Relaxed structures from a DFT study of Ti on Al's site in GaAl7N8 (Cm)

They can include metastable forms and reference structures, such as a clean host or a free molecule. Learned potentials proposed many of the starting structures, and made any amorphous part.

A periodic cell (Al27Ga4N32Ti, charge +1), relaxed in r2SCAN:
64
Lattice="-5.0094 -6.2314 -5.3961 5.0094 -6.2314 5.3961 -5.0098 -6.2314 5.3975" pbc="T T T"
Al -5.023 -7.817 -2.71
Al -2.497 -9.386 -1.787
N -4.385 -9.346 -1.836
N -4.424 -6.231 -1.8
Ti -2.48 -6.23 -1.8
N -6.911 -12.461 0.009
Al -5.001 -12.462 0.002
N -6.966 -9.338 -0.003
Ga -5.016 -9.346 0.001
N -1.902 -9.346 0.005
N -1.947 -6.23 0.045
N -1.902 -3.114 0.006
Al -7.522 -10.898 0.87
N -4.396 -10.933 0.919
Al -2.502 -10.906 0.902
N 0.612 -10.873 0.921
N -4.397 -7.759 0.925
Al -2.511 -7.821 0.937
N 0.611 -7.821 0.926
Al -2.511 -4.64 0.937
N 0.611 -4.639 0.925
N 0.612 -1.587 0.921
N -6.897 -14.055 2.684
Al -4.971 -14.033 2.694
N -1.904 -14.021 2.701
N -6.896 -10.868 2.685
Al -4.97 -10.89 2.694
N -1.903 -10.902 2.701
Al -0.013 -10.875 2.687
Al -5.007 -7.782 2.708
N -1.897 -7.794 2.714
Al 0.002 -7.785 2.707
N -1.897 -4.666 2.714
Al 0.001 -4.674 2.706
N -4.417 -15.581 3.598
Al -2.513 -15.575 3.597
N -4.406 -12.462 3.56
Al -2.493 -12.461 3.597
N -4.418 -9.343 3.599
Al -2.513 -9.348 3.597
N 0.624 -9.345 3.561
Al 2.512 -9.306 3.61
N -4.383 -6.23 3.563
Al -2.489 -6.23 3.599
N 0.59 -6.23 3.598
Al 2.494 -6.23 3.593
Al -5.004 -15.576 5.399
Ga -4.972 -12.462 5.415
N -1.907 -12.462 5.399
Al -0.01 -12.461 5.432
N -1.956 -9.353 5.393
Al -5.004 -9.347 5.399
Ga -0.006 -9.346 5.397
N 3.052 -6.23 5.394
Ga 5.002 -6.23 5.391
Al -2.502 -14.017 6.305
Al -2.502 -10.906 6.304
N 0.613 -10.933 6.321
Al -2.512 -7.793 6.266
N 0.613 -7.759 6.315
Al 2.507 -7.785 6.298
N -1.897 -14.008 8.096
N -1.897 -10.915 8.096
Al 0.002 -10.91 8.104

A periodic cell (Al27Ga4N32Ti, charge -1, atomic moments summing to 1.6 μB), relaxed in r2SCAN:
64
Lattice="-5.0094 -6.2314 -5.3961 5.0094 -6.2314 5.3961 -5.0098 -6.2314 5.3975" pbc="T T T"
Al -5.009 -7.775 -2.685
Al -2.494 -9.377 -1.813
N -4.387 -9.347 -1.838
N -4.55 -6.23 -1.792
Ti -2.323 -6.231 -1.809
N -6.922 -12.461 0.016
Al -5.013 -12.462 0.009
Ga -0.001 -12.462 0.002
N -6.96 -9.314 -0.028
Ga -5.015 -9.34 -0.003
N -1.906 -9.342 0.002
Al 0.002 -9.337 0.003
Al -5.008 -6.231 -0.005
Ga -0.008 -6.23 0.039
N -1.907 -3.119 0.001
Al 0.001 -3.123 0.003
N -1.915 -6.23 0.222
Al -7.522 -10.867 0.88
N -4.38 -10.934 0.901
Al -2.498 -10.901 0.897
N 0.602 -10.868 0.916
N -4.406 -7.761 0.938
Al -2.513 -7.803 0.95
N 0.627 -7.831 0.936
N 0.627 -4.629 0.936
N 0.601 -1.593 0.917
Al -2.514 -4.657 0.95
N -6.846 -14.214 2.582
N -6.845 -10.71 2.583
Al -5.001 -14.054 2.677
N -1.922 -14.025 2.688
Al -5.001 -10.869 2.677
N -1.921 -10.898 2.688
Al 0.001 -10.916 2.71
Al -5.015 -7.783 2.712
N -1.897 -7.806 2.739
Al -0.004 -7.795 2.705
N -1.897 -4.654 2.739
Al -0.004 -4.665 2.706
N -4.406 -15.589 3.606
Al -2.514 -15.564 3.592
N -4.441 -12.462 3.556
Al -2.499 -12.461 3.595
Al -2.514 -9.359 3.593
N -4.406 -9.333 3.607
N 0.622 -9.344 3.559
Al 2.515 -9.314 3.582
N -4.378 -6.23 3.563
Al -2.485 -6.23 3.605
N 0.579 -6.23 3.599
Al 2.484 -6.229 3.601
N -1.925 -12.462 5.407
N -1.952 -9.378 5.369
Ga -0.007 -9.352 5.393
N 3.058 -6.231 5.393
Al -2.497 -14.014 6.312
Al -2.497 -10.91 6.312
N 0.602 -10.931 6.334
Al -2.513 -7.823 6.275
N 0.629 -7.758 6.297
Al 2.511 -7.791 6.293
N -1.899 -13.98 8.109
N -1.899 -10.942 8.108
Al -0.005 -10.909 8.108

A periodic cell (Al27Ga4N32Ti, charge -3), relaxed in r2SCAN:
64
Lattice="-5.0094 -6.2314 -5.3961 5.0094 -6.2314 5.3961 -5.0098 -6.2314 5.3975" pbc="T T T"
Al -4.962 -7.801 -2.718
N -4.535 -6.24 -1.868
N -4.374 -9.364 -1.838
Al -2.488 -9.352 -1.814
Al -2.487 -3.127 -1.814
Ti -2.095 -6.241 -1.541
Al -5.018 -12.471 0.018
Ga -5.047 -9.394 -0.012
N -1.931 -9.361 0.008
N -6.978 -9.347 -0.038
Al -0.011 -9.25 -0.005
Al -4.741 -6.237 0.017
Al -0.011 -3.228 -0.007
N -1.931 -3.119 0.007
Ga -0.001 -0.007 -0.001
N -2.749 -6.24 0.236
N -4.397 -10.953 0.902
Al -7.536 -10.892 0.871
Al -2.513 -10.917 0.912
N 0.598 -10.853 0.873
N 0.597 -1.625 0.872
N -4.507 -7.898 0.995
Al -2.602 -7.867 0.961
N 0.699 -7.817 0.958
N 0.698 -4.659 0.96
Al -2.604 -4.613 0.961
N -6.871 -14.147 2.581
N -6.869 -10.795 2.582
N -1.843 -14.086 2.662
Al -4.987 -14.015 2.74
Al -4.986 -10.927 2.741
N -1.842 -10.856 2.661
Al 0.048 -10.908 2.68
Al -5.04 -7.821 2.74
N -1.88 -7.809 2.71
Al 0.029 -7.792 2.677
N -1.881 -4.668 2.709
Al 0.028 -4.686 2.677
N -4.111 -12.472 3.324
N -4.383 -6.239 3.547
N -4.395 -15.588 3.612
Al -2.506 -15.572 3.582
Al -2.29 -12.471 3.574
N -4.394 -9.353 3.611
Al -2.505 -9.37 3.58
N 0.635 -9.345 3.558
Al -2.485 -6.239 3.567
N 0.58 -6.239 3.613
Al 2.479 -6.24 3.613
Ga -5.049 -12.472 5.151
N -1.787 -12.47 5.41
N -1.969 -9.363 5.357
Ga -0.038 -9.312 5.384
N -1.92 -6.238 5.377
N 3.055 -6.24 5.404
Al -2.445 -13.995 6.296
Al -2.447 -10.945 6.295
Al -2.527 -7.818 6.265
N 0.613 -7.756 6.3
Al 2.497 -7.794 6.308
N 0.5 -10.808 6.393
N -1.908 -14.003 8.137
N -1.909 -10.939 8.137
Al -0.032 -10.888 8.137

A periodic cell (Al27Ga4N32Ti, charge -3, atomic moments summing to 1.4 μB), relaxed in r2SCAN:
64
Lattice="-5.0094 -6.2314 -5.3961 5.0094 -6.2314 5.3961 -5.0098 -6.2314 5.3975" pbc="T T T"
Al -4.944 -7.818 -2.719
N -4.547 -6.239 -1.87
N -4.383 -9.384 -1.831
Al -2.5 -9.384 -1.803
Ti -2.131 -6.239 -1.677
Al -5.022 -12.471 0.022
N -1.957 -12.471 0.01
Ga -5.055 -9.401 0
N -1.923 -9.353 0.011
N -6.988 -9.336 -0.04
Al -0.005 -9.28 -0.006
Al -4.708 -6.239 0.036
N -1.922 -3.126 0.01
Ga -0.004 -0.007 -0.001
N -2.715 -6.239 0.216
N -4.398 -10.962 0.913
Al -7.531 -10.881 0.869
Al -2.511 -10.915 0.924
N 0.607 -10.857 0.871
N 0.661 -7.803 0.932
N 0.661 -4.676 0.932
N 0.607 -1.621 0.872
N -4.5 -7.907 1
Al -2.609 -7.856 0.966
Al -2.609 -4.622 0.967
N -6.9 -14.212 2.582
N -6.899 -10.729 2.582
N -1.81 -14.103 2.654
Al -5.006 -13.925 2.746
Al -5.005 -11.017 2.747
Al 0.066 -10.892 2.677
N -1.81 -10.838 2.654
Al -5.05 -7.836 2.74
N -1.897 -7.811 2.72
Al 0.007 -7.785 2.674
N -1.897 -4.667 2.72
Al 0.007 -4.693 2.675
N -3.971 -12.471 3.392
N -4.397 -6.239 3.546
N -4.415 -15.558 3.608
Al -2.521 -15.558 3.577
Al -2.17 -12.471 3.585
N -4.415 -9.383 3.608
Al -2.521 -9.382 3.578
N 0.627 -9.326 3.565
Al 2.51 -9.326 3.593
Al -2.499 -6.239 3.574
N 0.569 -6.239 3.61
Al 2.468 -6.239 3.616
Ga -5.003 -12.471 5.121
N -1.751 -12.47 5.438
Al -5.014 -9.43 5.392
N -1.978 -9.372 5.356
Ga -0.045 -9.308 5.395
N -1.923 -6.238 5.385
Al -2.457 -13.986 6.291
Al -2.457 -10.954 6.291
Al -2.521 -7.827 6.265
Al 2.498 -7.796 6.32
N 0.612 -7.748 6.308
N 0.509 -10.802 6.396
N -1.922 -13.991 8.132
N -1.922 -10.95 8.132
Al -0.041 -10.873 8.136

A periodic cell (Al27Ga4N32Ti, charge -2, atomic moments summing to 0.8 μB), relaxed in r2SCAN:
64
Lattice="-5.0094 -6.2314 -5.3961 5.0094 -6.2314 5.3961 -5.0098 -6.2314 5.3975" pbc="T T T"
Al -4.975 -7.8 -2.709
N -4.37 -9.364 -1.85
N -4.53 -6.24 -1.857
Al -2.483 -9.357 -1.808
Al -2.483 -3.123 -1.808
Ti -2.202 -6.239 -1.573
N -6.983 -9.353 -0.024
Ga -5.049 -9.39 -0.025
N -1.91 -9.34 0.008
Al -4.757 -6.239 0.032
N -1.91 -3.138 0.007
N -2.743 -6.239 0.247
N -4.38 -10.951 0.875
Al -7.515 -10.903 0.89
Al -2.495 -10.911 0.9
N 0.616 -10.865 0.894
N 0.664 -7.807 0.918
N 0.664 -4.67 0.919
N 0.616 -1.612 0.894
N -4.513 -7.902 0.997
Al -2.619 -7.869 0.984
Al -2.62 -4.608 0.985
N -6.84 -14.123 2.622
N -6.839 -10.818 2.622
N -1.855 -14.084 2.664
Al -4.944 -14.019 2.685
Al -4.943 -10.922 2.685
N -1.855 -10.858 2.665
Al 0.035 -10.911 2.687
Al -5.048 -7.821 2.741
N -1.886 -7.811 2.72
Al 0.02 -7.793 2.666
N -1.885 -4.668 2.72
Al 0.02 -4.687 2.667
N -4.14 -12.471 3.354
N 0.638 -9.347 3.546
N -4.386 -6.239 3.549
N -4.404 -15.577 3.613
Al -2.508 -15.576 3.591
Al -2.305 -12.471 3.574
N -4.404 -9.363 3.613
Al -2.508 -9.366 3.591
Al -2.487 -6.239 3.58
N 0.581 -6.24 3.591
Al 2.478 -6.24 3.604
Ga -5.029 -12.469 5.189
Al -5 -15.531 5.403
N -1.8 -12.47 5.407
Al -5 -9.409 5.403
N -1.974 -9.356 5.372
Ga -0.04 -9.318 5.371
Ga -5.001 -6.238 5.398
N -1.907 -6.239 5.388
Al 0.003 -6.239 5.389
N 3.066 -6.239 5.395
Al -2.456 -13.994 6.289
Al -2.456 -10.946 6.289
Al -2.506 -7.806 6.286
N 0.63 -7.758 6.272
Al 2.515 -7.798 6.296
N 0.496 -10.807 6.392
N -1.92 -14.008 8.127
N -1.92 -10.933 8.127
Al -0.039 -10.889 8.137

A periodic cell (Al27Ga4N32Ti, charge -2, atomic moments summing to 2.1 μB), relaxed in r2SCAN:
64
Lattice="-5.0094 -6.2314 -5.3961 5.0094 -6.2314 5.3961 -5.0098 -6.2314 5.3975" pbc="T T T"
Al -4.958 -7.792 -2.7
N -4.392 -9.367 -1.829
Al -2.505 -9.388 -1.808
N -4.487 -6.23 -1.809
Ti -2.161 -6.23 -1.741
N -6.934 -12.462 0.004
Al -5.024 -12.462 0.029
N -1.966 -12.461 0.005
Ga -5.034 -9.358 0.006
N -6.978 -9.305 -0.029
N -1.926 -9.348 0.009
Al -0.014 -9.3 -0.012
Al -4.946 -6.23 0.002
Al -0.015 -3.16 -0.013
N -1.926 -3.112 0.009
N -2.034 -6.23 0.311
Al -7.535 -10.866 0.863
N -4.401 -10.935 0.924
Al -2.514 -10.904 0.917
N 0.595 -10.856 0.887
N -4.425 -7.786 0.945
N 0.612 -7.799 0.926
N 0.612 -4.662 0.926
N 0.595 -1.605 0.887
Al -2.538 -7.826 0.979
Al -2.538 -4.634 0.979
N -6.906 -14.23 2.568
N -6.906 -10.693 2.568
N -1.846 -14.051 2.672
Al -5.042 -13.965 2.735
Al -5.042 -10.958 2.735
N -1.846 -10.871 2.672
Al 0.051 -10.9 2.696
Al -5.029 -7.801 2.714
Al -0.014 -7.782 2.694
Al -0.014 -4.678 2.694
N -1.908 -7.817 2.758
N -1.908 -4.643 2.758
N -4.155 -12.462 3.475
N -4.418 -15.569 3.595
Al -2.523 -15.542 3.59
Al -2.328 -12.461 3.583
N -4.418 -9.354 3.595
Al -2.523 -9.381 3.591
N 0.617 -9.325 3.567
Al 2.504 -9.303 3.588
N -4.395 -6.23 3.552
Al -2.499 -6.23 3.596
N 0.566 -6.23 3.612
Al 2.469 -6.23 3.609
Ga -5.086 -12.462 5.277
N -1.855 -12.462 5.423
N -1.968 -9.386 5.368
Ga -0.025 -9.334 5.402
Ga 4.997 -6.23 5.392
Al -2.51 -13.994 6.303
Al -2.51 -10.93 6.303
N 0.584 -10.905 6.342
Al -2.526 -7.826 6.26
N 0.608 -7.757 6.32
Al 2.495 -7.787 6.313
N -1.912 -13.975 8.11
N -1.912 -10.948 8.109
Al -0.019 -10.891 8.11

A periodic cell (Al27Ga4N32Ti, atomic moments summing to 0.9 μB), relaxed in r2SCAN:
64
Lattice="-5.0094 -6.2314 -5.3961 5.0094 -6.2314 5.3961 -5.0098 -6.2314 5.3975" pbc="T T T"
Al -5.035 -7.8 -2.697
Al -2.501 -9.382 -1.8
N -4.392 -9.348 -1.837
Ti -2.427 -6.258 -1.808
N -4.505 -6.247 -1.796
N -6.92 -12.458 0.014
Al -5.011 -12.459 0.004
N -1.959 -12.457 -0.003
Ga -0.007 -12.459 0.001
N -6.969 -9.327 -0.009
Ga -5.019 -9.34 -0.001
N -1.909 -9.335 0.003
Al 0 -9.341 0.006
Ga 0.006 -6.228 0.029
N -1.91 -3.11 0.006
Al -0.002 -3.117 0.001
N -1.937 -6.209 0.129
Al -7.52 -10.882 0.894
N -4.39 -10.931 0.909
Al -2.503 -10.898 0.899
N 0.606 -10.869 0.923
N -4.405 -7.757 0.933
Al -2.514 -7.796 0.94
N 0.613 -7.824 0.931
Al -2.52 -4.642 0.945
N 0.613 -4.633 0.931
N 0.599 -1.59 0.919
N -6.888 -14.126 2.627
N -6.863 -10.791 2.65
Al -4.992 -14.043 2.685
N -1.926 -14.023 2.696
Al -4.988 -10.875 2.685
N -1.919 -10.898 2.695
Al -0.008 -10.908 2.702
Al -5.013 -7.779 2.711
N -1.9 -7.794 2.724
Al -0.005 -7.792 2.708
N -1.903 -4.655 2.728
Al -0.007 -4.67 2.707
N -4.422 -15.583 3.603
Al -2.522 -15.569 3.6
N -4.433 -12.462 3.558
Al -2.505 -12.459 3.597
N -4.413 -9.334 3.603
Al -2.516 -9.35 3.592
N 0.619 -9.349 3.558
Al 2.512 -9.315 3.595
N -4.384 -6.227 3.565
Al -2.491 -6.225 3.603
N 0.582 -6.23 3.598
Al 2.486 -6.229 3.597
N -1.926 -12.459 5.404
Al -0.012 -12.466 5.407
N -1.959 -9.362 5.38
Ga -0.01 -9.35 5.392
Al -2.506 -14.012 6.31
Al -2.506 -10.906 6.306
N 0.598 -10.932 6.327
Al -2.52 -7.806 6.261
N 0.613 -7.758 6.307
Al 2.502 -7.784 6.295
N -1.902 -13.994 8.102
N -1.904 -10.925 8.101
Al -0.008 -10.911 8.106

A periodic cell (Al27Ga4N32Ti, charge +1), relaxed in r2SCAN:
64
Lattice="-5.0094 -6.2314 -5.3961 5.0094 -6.2314 5.3961 -5.0098 -6.2314 5.3975" pbc="T T T"
Al -5.011 -7.789 -2.693
Al -2.485 -9.352 -1.804
N -4.384 -9.345 -1.84
Al -2.522 -6.258 -1.774
N -4.418 -6.23 -1.798
N -1.961 -12.459 -0.001
N -6.959 -9.306 -0.021
Ga -4.974 -9.331 -0.01
N -1.907 -9.349 0.003
Al -5.004 -6.227 0.008
N -1.956 -6.232 0.01
Ga -0.005 -6.226 0.003
N -1.9 -3.111 0.014
Al 0.006 -3.121 0.006
Ga -0.02 -0.032 -0.021
Ti -7.482 -10.907 0.905
N -4.421 -10.935 0.924
Al -2.509 -10.901 0.907
N 0.607 -10.875 0.923
N -4.396 -7.757 0.924
Al -2.501 -7.794 0.908
N 0.612 -7.819 0.923
Al -2.503 -4.668 0.906
N 0.614 -4.643 0.924
N 0.613 -1.588 0.924
N -6.909 -14.015 2.703
Al -5.008 -14.015 2.702
N -1.898 -14.017 2.699
N -6.897 -10.906 2.748
Al -4.972 -10.906 2.723
N -1.905 -10.899 2.7
Al -0.014 -10.901 2.734
Al -5.008 -7.788 2.701
N -1.897 -7.8 2.698
Al 0.001 -7.792 2.702
N -1.898 -4.669 2.705
Al 0.004 -4.671 2.7
N -4.42 -15.577 3.596
Al -2.523 -15.569 3.556
N -4.384 -12.466 3.564
Al -2.487 -12.463 3.599
N -4.419 -9.343 3.6
Al -2.513 -9.344 3.596
N 0.624 -9.346 3.563
Al 2.512 -9.317 3.626
N -4.384 -6.231 3.558
Al -2.494 -6.24 3.56
N 0.593 -6.232 3.592
Al 2.498 -6.224 3.588
Al -5.018 -15.552 5.385
N -1.9 -12.456 5.398
N -1.955 -9.355 5.394
Ga -0.005 -9.35 5.403
N -1.888 -6.272 5.378
Al 0.043 -6.247 5.389
Al -2.513 -13.978 6.316
Al -2.505 -10.908 6.304
N 0.615 -10.935 6.321
Al -2.51 -7.824 6.314
N 0.615 -7.761 6.321
Al 2.508 -7.79 6.306
N -1.899 -14.016 8.101
N -1.898 -10.908 8.097
Al -0.001 -10.906 8.096

A periodic cell (Al27Ga4N32Ti, charge -1, atomic moments summing to 1.6 μB), relaxed in r2SCAN:
64
Lattice="-5.0094 -6.2314 -5.3961 5.0094 -6.2314 5.3961 -5.0098 -6.2314 5.3975" pbc="T T T"
Al -5.01 -7.786 -2.701
N -4.372 -9.347 -1.86
Al -2.484 -9.346 -1.808
N -4.431 -6.236 -1.788
Al -2.528 -6.239 -1.756
N -6.936 -9.15 -0.118
Ga 0.007 -12.439 0.006
N -1.919 -9.35 -0.01
Ga -5.031 -9.308 -0.029
N -1.963 -6.25 0.041
Ga -0.017 -6.234 0
N -1.903 -3.095 0.043
Al -0.003 -3.11 0.005
Ti -7.257 -10.914 0.916
N -4.463 -10.935 0.922
Al -2.528 -10.899 0.902
N 0.543 -10.867 0.922
Al -2.507 -7.812 0.907
N 0.604 -7.813 0.922
N -4.391 -7.749 0.931
Al -2.501 -4.669 0.911
N 0.599 -4.642 0.921
N 0.606 -1.59 0.92
N -6.918 -14.008 2.701
Al -5.017 -14.006 2.698
N -1.892 -13.997 2.677
N -1.916 -10.901 2.7
Al 0.006 -10.901 2.686
Al -5.014 -7.796 2.702
N -1.894 -7.821 2.675
Al -0.002 -7.796 2.698
N -1.908 -4.67 2.71
Al -0.007 -4.671 2.705
Al -5.005 -10.907 2.751
N -6.852 -10.911 2.955
N -4.397 -6.236 3.548
N -4.433 -15.57 3.582
Al -2.529 -15.544 3.558
N -4.366 -12.475 3.572
Al -2.478 -12.461 3.604
N -4.4 -9.334 3.609
Al -2.504 -9.348 3.6
N 0.614 -9.342 3.572
Al 2.509 -9.34 3.644
Al -2.5 -6.268 3.568
N 0.608 -6.23 3.575
Al 2.502 -6.23 3.585
N -1.847 -6.438 5.279
Al -4.996 -15.589 5.403
Al -0.001 -12.458 5.408
N -1.901 -12.429 5.409
N -1.959 -9.384 5.402
Ga -0.012 -9.348 5.405
Al 0.004 -6.27 5.372
N 3.033 -6.225 5.384
Al -2.518 -13.979 6.296
Al -2.517 -10.909 6.31
N 0.618 -10.934 6.323
Al -2.515 -7.82 6.289
N 0.625 -7.768 6.326
Al 2.509 -7.773 6.303
N -1.906 -14.023 8.101
N -1.897 -10.908 8.095
Al 0.002 -10.906 8.099

A periodic cell (Al27Ga4N32Ti, charge -3), relaxed in r2SCAN:
64
Lattice="-5.0094 -6.2314 -5.3961 5.0094 -6.2314 5.3961 -5.0098 -6.2314 5.3975" pbc="T T T"
Al -4.974 -7.806 -2.681
N -4.291 -9.31 -1.848
Al -2.422 -9.342 -1.77
N -4.408 -6.245 -1.79
Al -2.512 -6.241 -1.791
Al -2.468 -3.122 -1.791
Al -4.991 -12.388 -0.008
N -1.777 -9.347 0
Al -4.978 -6.276 0.003
N -1.961 -6.235 0.007
Ga -0.031 -6.188 0.016
N -1.901 -3.109 0.022
Al 0.005 -3.111 0.018
Ga -5.053 -9.551 0.118
Ti -7.105 -10.664 0.769
Al -2.312 -10.92 0.927
N 0.546 -10.919 0.946
Al -2.443 -7.831 0.894
N -4.308 -7.745 0.906
Al -2.511 -4.684 0.889
N 0.621 -1.605 0.927
N 0.515 -7.692 1.012
N 0.598 -4.617 0.961
N -4.125 -11.133 1.065
Al -5.009 -7.852 2.629
N -6.901 -13.998 2.695
Al -5.019 -13.983 2.659
N -1.875 -14.01 2.671
Al -4.969 -10.879 2.694
Al 0.058 -10.909 2.701
N -1.898 -7.817 2.718
N -1.924 -4.673 2.678
N -1.829 -10.904 2.777
Al -0.016 -7.766 2.752
Al -0.01 -4.626 2.801
N -6.854 -10.933 2.854
N -4.524 -15.586 3.422
Al -2.611 -15.555 3.482
N -4.385 -6.26 3.517
N -4.365 -12.476 3.6
Al -2.474 -12.47 3.612
Al -2.491 -9.36 3.615
N -4.385 -9.342 3.633
N 0.647 -9.335 3.571
Al -2.495 -6.253 3.591
N 0.621 -6.217 3.607
Al 2.508 -6.232 3.608
N -2.75 -15.354 5.246
N -1.872 -6.374 5.345
Al -4.727 -15.556 5.383
N -1.885 -12.445 5.422
N -1.949 -9.373 5.421
Ga 0.001 -9.344 5.403
N 3.13 -6.264 5.363
Ga -4.943 -6.23 5.387
Al -2.593 -13.942 6.331
N 0.613 -10.953 6.284
Al -2.522 -10.908 6.324
Al -2.507 -7.803 6.309
N 0.627 -7.754 6.285
Al 2.513 -7.762 6.281
N -1.911 -14.012 8.102
N -1.903 -10.931 8.094
Al -0.019 -10.943 8.054

A periodic cell (Al27Ga4N32Ti, charge -3, atomic moments summing to 1.3 μB), relaxed in r2SCAN:
64
Lattice="-5.0094 -6.2314 -5.3961 5.0094 -6.2314 5.3961 -5.0098 -6.2314 5.3975" pbc="T T T"
Al -4.981 -7.811 -2.677
N -4.32 -9.333 -1.828
Al -2.43 -9.343 -1.767
N -4.406 -6.255 -1.781
Al -2.516 -6.237 -1.774
Al -2.482 -3.093 -1.764
N -1.737 -9.323 -0.022
Al -4.992 -6.284 0.005
N -1.977 -6.238 0.025
Ga -0.041 -6.194 0.002
N -1.908 -3.097 0.04
Al -0.003 -3.116 0
Al -5.008 -12.34 0.064
Ga -5.007 -9.586 0.122
Ti -7.147 -10.786 0.835
Al -2.191 -10.909 0.92
N -4.349 -7.786 0.904
Al -2.457 -7.848 0.885
Al -2.514 -4.674 0.897
N 0.596 -4.619 0.941
N 0.622 -1.621 0.93
N -3.984 -11.068 1.032
N 0.525 -10.926 0.953
N 0.52 -7.679 1.021
Al -4.993 -10.912 2.613
N -6.919 -13.995 2.691
Al -5.031 -13.98 2.657
N -1.877 -14 2.674
Al 0.074 -10.907 2.726
Al -5.007 -7.832 2.652
N -1.913 -7.826 2.698
N -1.912 -4.662 2.687
N -1.799 -10.902 2.795
Al -0.029 -7.752 2.761
Al 0.002 -4.641 2.761
N -6.886 -10.901 2.92
N -4.513 -15.58 3.417
Al -2.61 -15.542 3.495
N -4.385 -6.246 3.503
N -4.375 -12.471 3.584
Al -2.479 -12.458 3.606
N -4.405 -9.354 3.607
Al -2.506 -9.369 3.604
N 0.639 -9.316 3.58
Al -2.499 -6.258 3.556
N 0.603 -6.203 3.633
Al 2.497 -6.228 3.611
N -2.715 -15.372 5.264
N -1.902 -6.408 5.287
N 3.161 -6.277 5.347
Al -4.693 -15.541 5.381
N -1.893 -12.445 5.42
N -1.955 -9.377 5.413
Ga -0.006 -9.333 5.406
Ga -4.924 -6.25 5.379
Al -2.604 -13.94 6.324
N 0.607 -10.957 6.283
Al -2.524 -10.91 6.312
Al -2.509 -7.812 6.295
N 0.621 -7.739 6.291
Al 2.51 -7.745 6.288
N -1.906 -14.009 8.094
N -1.916 -10.925 8.089
Al -0.03 -10.93 8.051

A periodic cell (Al27Ga4N32Ti, charge -2, atomic moments summing to 0.8 μB), relaxed in r2SCAN:
64
Lattice="-5.0094 -6.2314 -5.3961 5.0094 -6.2314 5.3961 -5.0098 -6.2314 5.3975" pbc="T T T"
Al -4.983 -7.809 -2.68
N -4.33 -9.34 -1.831
Al -2.439 -9.348 -1.771
N -4.414 -6.245 -1.79
Al -2.52 -6.23 -1.797
Al -2.478 -3.115 -1.79
Al -4.957 -12.444 0.015
N -1.805 -9.346 0.001
Al -4.992 -6.283 0.004
N -1.985 -6.23 0.007
Ga -0.052 -6.195 0.013
N -1.905 -3.114 0.017
Al 0 -3.106 0.007
Ga -5.042 -9.518 0.085
Ti -7.222 -10.698 0.789
Al -2.337 -10.919 0.92
N -4.355 -7.785 0.917
Al -2.465 -7.832 0.895
Al -2.52 -4.679 0.9
N 0.595 -4.616 0.934
N 0.62 -1.602 0.925
N -4.168 -11.099 1.039
N 0.532 -10.918 0.952
N 0.495 -7.689 1.014
N -6.923 -13.998 2.694
Al -5.038 -14 2.665
N -1.88 -14.01 2.673
Al -4.947 -10.922 2.718
Al 0.031 -10.91 2.71
Al -5.004 -7.814 2.667
N -1.919 -7.81 2.72
N -1.913 -4.661 2.694
Al 0.002 -4.644 2.742
N -6.843 -10.915 2.821
N -1.857 -10.902 2.765
Al -0.035 -7.77 2.752
N -4.535 -15.589 3.434
Al -2.631 -15.543 3.479
N -4.386 -6.242 3.535
N -4.372 -12.497 3.602
Al -2.477 -12.473 3.611
Al -2.505 -9.356 3.612
N -4.404 -9.347 3.613
N 0.636 -9.337 3.571
Al -2.495 -6.241 3.588
N 0.602 -6.216 3.614
Al 2.498 -6.235 3.597
N -2.763 -15.347 5.254
N -1.85 -6.328 5.349
Al -4.752 -15.549 5.385
N -1.895 -12.441 5.418
N -1.954 -9.357 5.414
Ga -0.004 -9.36 5.404
N 3.104 -6.267 5.361
Ga -4.97 -6.229 5.396
Al -2.625 -13.916 6.327
N 0.604 -10.967 6.293
Al -2.524 -10.899 6.309
Al -2.506 -7.788 6.302
N 0.626 -7.776 6.299
Al 2.513 -7.774 6.287
N -1.907 -14.018 8.088
N -1.921 -10.931 8.088
Al -0.036 -10.938 8.06

A periodic cell (Al27Ga4N32Ti, charge -2, atomic moments summing to 2 μB), relaxed in r2SCAN:
64
Lattice="-5.0094 -6.2314 -5.3961 5.0094 -6.2314 5.3961 -5.0098 -6.2314 5.3975" pbc="T T T"
Al -5.009 -7.782 -2.7
N -4.388 -9.356 -1.858
Al -2.532 -6.216 -1.907
Al -2.496 -9.373 -1.801
N -4.457 -6.233 -1.778
N -6.954 -9.229 -0.073
Ga -9.998 -12.437 0.012
N -1.929 -9.36 -0.012
Ga -5.049 -9.333 -0.02
N -1.99 -6.251 -0.024
Ga -0.045 -6.234 -0.019
Al -0.003 -3.106 -0.002
N -1.906 -3.072 0.062
N -4.439 -10.931 0.922
Al -2.512 -10.899 0.916
N 0.49 -10.849 0.913
N -4.407 -7.756 0.923
Al -2.521 -7.807 0.861
N 0.6 -7.808 0.91
Al -2.507 -4.671 0.869
N 0.592 -4.646 0.91
N 0.587 -1.596 0.919
Ti -7.306 -11.077 1.015
N -1.9 -7.829 2.62
N -6.883 -14.087 2.741
Al -5.012 -14.009 2.699
N -1.893 -14.004 2.703
Al -5 -10.906 2.749
N -1.917 -10.894 2.723
Al 0.011 -10.9 2.686
Al -5.018 -7.797 2.699
Al -0.012 -7.787 2.686
N -1.911 -4.668 2.669
Al -0.013 -4.677 2.692
N -6.807 -10.817 3.039
Al -2.504 -6.271 3.505
N -4.402 -6.233 3.536
N -4.418 -15.578 3.584
Al -2.519 -15.569 3.582
N -4.355 -12.476 3.573
Al -2.472 -12.46 3.619
N -4.385 -9.321 3.608
Al -2.497 -9.324 3.615
N 0.602 -9.327 3.575
N 0.617 -6.226 3.565
Al 2.503 -6.226 3.591
Al 2.5 -9.295 3.67
N -1.811 -6.482 5.146
Al -5.011 -15.582 5.393
Al -0.007 -12.458 5.409
N -1.91 -12.437 5.425
N -1.978 -9.345 5.429
Ga -0.038 -9.332 5.412
Al -0.005 -6.268 5.376
N 3.035 -6.226 5.391
Al -2.518 -14.009 6.294
Al -2.521 -10.895 6.307
N 0.609 -10.929 6.316
N 0.634 -7.765 6.329
Al 2.512 -7.765 6.326
Al -2.517 -7.694 6.336
N -1.908 -14.006 8.102
N -1.899 -10.919 8.093
Al -0.002 -10.901 8.095
